Relaxed structures from a DFT study of these cases:
- AlCl3 adsorbed on a full inhibitor layer of aniline (bound by aniline → C6H6N* + ½ H2; 2.0 per nm²) on bare W(110)
- the reaction AlCl3 → AlCl2* + Cl* at a full inhibitor layer of aniline (bound by aniline → C6H6N* + ½ H2; 2.0 per nm²) on bare W(110)
- AlCl3 adsorbed on a full inhibitor layer of aniline (bound by aniline → C6H6N* + ½ H2; 2.0 per nm²), less one molecule per cell, on bare W(110)
- the reaction AlCl3 → AlCl2* + Cl* at a full inhibitor layer of aniline (bound by aniline → C6H6N* + ½ H2; 2.0 per nm²), less one molecule per cell, on bare W(110)

They can include metastable forms and reference structures, such as a clean host or a free molecule. Learned potentials proposed many of the starting structures, and made any amorphous part.

A slab (AlC12Cl3H12N2W84), relaxed in r2SCAN+rVV10 with the first 42 atoms held:
114
Lattice="12.9382 0 0 -5.9863 11.47 0 0 0 22.5" pbc="T T F"
W 3.862 0.273 6
W 11.586 0.819 6
W 6.373 1.365 6
W 1.159 1.912 6
W 8.883 2.458 6
W 3.669 3.004 6
W -1.545 3.55 6
W 6.179 4.096 6
W 0.965 4.643 6
W 8.69 5.189 6
W 3.476 5.735 6
W -1.738 6.281 6
W 5.986 6.827 6
W 0.772 7.374 6
W 8.497 7.92 6
W 3.283 8.466 6
W -1.931 9.012 6
W 5.793 9.558 6
W 0.579 10.104 6
W -4.635 10.651 6
W 3.09 11.197 6
W 0 0 8.235
W 7.724 0.546 8.235
W 2.51 1.092 8.235
W 10.235 1.639 8.235
W 5.021 2.185 8.235
W -0.193 2.731 8.235
W 7.531 3.277 8.235
W 2.317 3.823 8.235
W 10.042 4.37 8.235
W 4.828 4.916 8.235
W -0.386 5.462 8.235
W 7.338 6.008 8.235
W 2.124 6.554 8.235
W -3.09 7.101 8.235
W 4.635 7.647 8.235
W -0.579 8.193 8.235
W 7.145 8.739 8.235
W 1.931 9.285 8.235
W -3.283 9.832 8.235
W 4.441 10.378 8.235
W -0.772 10.924 8.235
W 6.381 1.349 10.437
W 8.869 2.475 10.444
W 0.936 4.63 10.443
W 3.849 0.292 10.459
W 11.593 0.818 10.475
W 1.163 1.909 10.51
W 3.679 3.011 10.504
W -1.57 3.543 10.473
W 6.179 4.084 10.455
W 8.691 5.211 10.47
W 3.465 5.731 10.476
W -1.748 6.279 10.478
W 5.966 6.814 10.486
W 0.771 7.392 10.466
W 8.487 7.917 10.462
W 3.296 8.477 10.484
W -1.935 9.002 10.48
W 5.8 9.57 10.492
W 0.588 10.092 10.458
W -4.62 10.657 10.474
W 3.094 11.195 10.481
W 7.488 3.258 12.526
W 7.652 0.527 12.633
W -0.453 5.434 12.591
W 7.395 5.993 12.64
W 2.115 6.567 12.589
W 4.694 7.625 12.646
W 7.198 8.681 12.603
W -3.251 9.833 12.618
W -0.766 10.873 12.597
W 2.567 1.055 12.714
W 10.159 1.635 12.672
W 5.022 2.152 12.674
W 2.22 3.921 12.717
W 10.047 4.342 12.715
W -3.093 7.08 12.691
W -0.561 8.234 12.674
W 1.994 9.254 12.714
W 4.5 10.38 12.697
W -0.195 2.735 12.75
W 4.952 4.876 12.778
W -5.938 11.448 12.754
N 3.776 1.844 14.398
N 9.985 3.053 14.438
C 3.81 3.251 14.647
C 2.66 5.433 14.569
C 4.041 6.05 14.551
Cl -1.337 6.843 14.602
C 10.976 2.077 14.691
C 5.516 11.102 14.736
C 10.49 0.697 14.763
C 2.558 3.976 14.823
Al 0.434 10.413 14.798
C 0.359 1.341 14.93
C -0.568 2.458 14.903
H 4.092 7.115 14.853
H 9.131 2.866 14.954
C 5.078 3.862 14.962
C 5.182 5.27 15.007
C 6.9 11.446 14.988
H 4.198 1.262 15.123
H 1.893 6.012 15.096
H 5.218 10.118 15.109
H 9.575 0.509 15.321
H 1.368 1.545 15.268
H 5.902 3.232 15.279
H 6.056 5.76 15.42
Cl 2.094 9.035 15.4
H -5.366 10.716 15.417
H -0.364 3.326 15.521
H 1.856 3.614 15.568
Cl -0.128 11.38 16.643
